Relaxed structures: P6/mmm MgB2(0001) on P-1 HfZrO4(001) [baddeleyite (001)]

10 cells of MgB2(0001) on 3 of HfZrO4(001), with [1-100] along [010]; the film is strained by +0.1% and −2.3% in the plane and +0.3% along its normal. The learned potential PET-MAD placed the film on the substrate, for up to three pairs of terminations. DFT then relaxed up to 6 Å on each side of the interface, with the rest of the substrate held and the rest of the film rigid, and the same atoms of each slab alone.

The strained slab of P6/mmm MgB2(0001) alone (80 B and 40 Mg atoms), relaxed in r2SCAN+rVV10:
120
Lattice="0.0125 5.1936 0 -15.3547 0 0 0 0 25.6" pbc="T T F"
Mg -13.392 1.296 6.706
Mg -10.321 1.296 6.706
Mg -7.25 1.296 6.706
Mg -4.179 1.296 6.706
Mg -1.109 1.296 6.706
Mg -14.921 3.893 6.706
Mg -11.851 3.893 6.706
Mg -8.779 3.893 6.706
Mg -5.709 3.893 6.706
Mg -2.638 3.893 6.706
B -14.932 0.417 8.399
B -11.861 0.417 8.399
B -8.789 0.417 8.399
B -5.719 0.417 8.399
B -2.648 0.417 8.399
B -14.924 2.175 8.399
B -11.853 2.174 8.399
B -8.782 2.175 8.399
B -5.711 2.174 8.399
B -2.64 2.175 8.399
B -13.39 3.014 8.399
B -10.319 3.014 8.399
B -7.248 3.014 8.399
B -4.178 3.014 8.399
B -1.106 3.014 8.399
B -13.382 4.771 8.399
B -10.311 4.772 8.399
B -7.24 4.771 8.399
B -4.169 4.771 8.399
B -1.098 4.772 8.399
Mg -13.392 1.296 10.168
Mg -10.321 1.296 10.168
Mg -7.25 1.296 10.168
Mg -4.179 1.296 10.168
Mg -1.108 1.296 10.168
Mg -14.921 3.893 10.168
Mg -11.85 3.893 10.168
Mg -8.779 3.893 10.168
Mg -5.709 3.893 10.168
Mg -2.638 3.893 10.168
B -14.93 0.429 11.906
B -11.859 0.429 11.906
B -8.788 0.429 11.906
B -5.717 0.429 11.906
B -2.646 0.429 11.906
B -14.926 2.163 11.906
B -11.855 2.163 11.906
B -8.784 2.163 11.906
B -5.713 2.163 11.906
B -2.642 2.163 11.906
B -13.388 3.026 11.906
B -10.317 3.026 11.906
B -7.246 3.026 11.906
B -4.175 3.026 11.906
B -1.105 3.026 11.906
B -13.384 4.76 11.906
B -10.313 4.76 11.906
B -7.242 4.76 11.906
B -4.171 4.76 11.906
B -1.1 4.76 11.906
Mg -13.392 1.296 13.657
Mg -10.321 1.296 13.657
Mg -7.25 1.296 13.657
Mg -4.179 1.296 13.657
Mg -1.109 1.296 13.657
Mg -14.921 3.893 13.657
Mg -11.851 3.893 13.657
Mg -8.78 3.893 13.657
Mg -5.709 3.893 13.657
Mg -2.638 3.893 13.657
B -14.93 0.429 15.371
B -11.859 0.429 15.371
B -8.788 0.429 15.371
B -5.717 0.429 15.371
B -2.646 0.429 15.371
B -14.925 2.161 15.37
B -11.854 2.161 15.37
B -8.783 2.161 15.37
B -5.712 2.161 15.37
B -2.641 2.161 15.37
B -13.388 3.026 15.371
B -10.317 3.026 15.371
B -7.246 3.026 15.371
B -4.175 3.026 15.371
B -1.104 3.026 15.371
B -13.383 4.758 15.37
B -10.312 4.758 15.37
B -7.241 4.758 15.37
B -4.17 4.758 15.37
B -1.1 4.758 15.37
Mg -13.393 1.302 17.119
Mg -10.322 1.302 17.119
Mg -7.251 1.302 17.119
Mg -4.18 1.302 17.119
Mg -1.109 1.302 17.119
Mg -14.922 3.898 17.119
Mg -11.851 3.898 17.119
Mg -8.78 3.898 17.119
Mg -5.71 3.898 17.119
Mg -2.639 3.898 17.119
B -14.928 0.429 18.805
B -11.857 0.429 18.805
B -8.786 0.429 18.805
B -5.715 0.429 18.805
B -2.644 0.429 18.805
B -14.924 2.18 18.805
B -11.853 2.18 18.805
B -8.782 2.18 18.805
B -5.711 2.18 18.805
B -2.64 2.18 18.805
B -13.386 3.025 18.805
B -10.315 3.025 18.805
B -7.244 3.025 18.805
B -4.173 3.025 18.805
B -1.103 3.025 18.805
B -13.382 4.777 18.805
B -10.311 4.777 18.805
B -7.24 4.777 18.805
B -4.169 4.777 18.805
B -1.098 4.777 18.805
